Relaxed surfaces of RbGa3O5 (Pna21)

Miller indices refer to the conventional cell with roughly a = 8.3 Å, b = 12.2 Å, c = 5.3 Å. A slab's termination, or an adsorbate's site, needn't be the most stable one. Unless it was free, the lattice is the bulk crystal's, which may come from another functional.

A (021) slab (36 Ga, 60 O and 12 Rb atoms), relaxed in r2SCAN with the first 42 atoms held:
108
Lattice="8.1769 0 0 0 16.3085 0 0 0 27.7682" pbc="T T F"
O 3.082 7.253 11.677
O 7.196 0.124 11.835
Ga 7.769 7.115 11.806
Rb 6.294 11.207 11.83
O 2.122 4.373 11.942
Ga 3.563 3.074 11.974
O 5.095 3.962 12.317
O 3.509 13.037 12.288
Ga 0.408 3.864 12.478
Ga 4.614 7.769 12.476
O 0.343 8.578 12.485
Rb 1.883 16.069 12.469
O 7.597 5.47 12.765
Ga 1.744 12.408 12.815
O 4.431 9.432 13.18
O 6.211 14.067 13.194
O 3.107 1.975 13.341
Ga 5.832 5.082 13.489
O 1.006 13.784 13.673
Rb 5.971 1.429 13.826
O 5.07 6.655 13.831
Ga 4.497 13.646 13.802
O 1.966 10.905 13.937
Ga 0.526 9.606 13.97
O 0.58 3.26 14.284
O 7.17 10.493 14.313
Rb 2.206 6.291 14.464
Ga 3.68 10.395 14.473
Ga 7.651 14.3 14.472
O 3.746 15.109 14.481
Ga 2.345 2.631 14.811
O 4.668 12.001 14.761
O 6.054 4.29 15.189
O 7.834 15.963 15.176
O 0.981 8.506 15.337
Ga 6.433 11.613 15.484
O 3.082 4.007 15.669
Ga 7.769 3.869 15.797
Rb 6.294 7.961 15.822
O 7.196 13.186 15.827
O 2.122 1.127 15.933
Ga 3.563 16.137 15.966
Rb 2.395 11.06 8.196
O 3.416 0.115 8.389
O 7.852 12.427 8.422
O 5.634 7.574 8.481
Rb 1.876 3.091 8.556
Ga 6.109 12.254 9.011
Ga 4.005 7.324 9.116
O 4.406 12.936 9.114
Ga 1.875 15.915 9.054
O 0.535 0.695 9.192
O 3.393 5.608 9.326
O 2.817 8.646 9.276
O 5.635 10.501 9.267
O 6.013 1.534 9.401
Ga 6.453 8.889 9.473
Rb 6.041 4.438 9.645
O 0.028 9.278 9.611
Ga 4.463 0.739 9.771
O 1.877 14.284 9.918
Ga 0.391 13.039 9.998
Ga 7.474 1.275 10.434
Ga 1.405 8.457 10.39
O 3.399 2.047 10.503
O 0.761 6.622 10.457
O 6.851 13.584 10.474
Ga 3.656 13.78 10.504
Ga 2.4 5.795 10.846
O 4.543 15.41 10.901
O 8.03 2.907 11.081
O 6.091 7.763 11.217
O 1.098 11.886 11.198
Ga 6.27 14.94 11.54
O 3.487 9.742 16.234
Rb 2.053 12.949 16.196
O 5.088 0.76 16.347
Ga 0.393 0.647 16.389
O 0.207 5.443 16.42
Ga 4.662 4.355 16.5
O 7.635 2.251 16.764
Ga 1.672 9.071 16.858
O 6.12 10.785 17.234
O 4.889 5.951 17.369
O 0.96 10.693 17.352
O 3.11 15.182 17.47
Ga 5.902 1.737 17.617
O 2.268 7.441 17.591
Ga 4.369 10.306 17.843
O 5.012 3.274 17.914
O 8.031 8.244 17.912
O 0.214 15.912 17.89
Ga 0.577 6.472 17.969
Ga 3.996 7.316 17.994
Ga 7.588 9.98 18.29
O 4.846 8.716 18.631
Rb 6.514 13.501 18.575
Rb 2.199 3.272 18.652
Ga 1.815 15.095 18.712
O 3.338 11.433 18.785
Ga 1.517 11.642 19
O 1.195 13.436 19.006
O 6.544 1.359 19.346
O 0.68 5.378 19.33
Ga 8.071 0.529 19.459
O 8.137 10.932 19.736
Rb 6.411 4.66 19.92
O 1.465 0.059 20.111
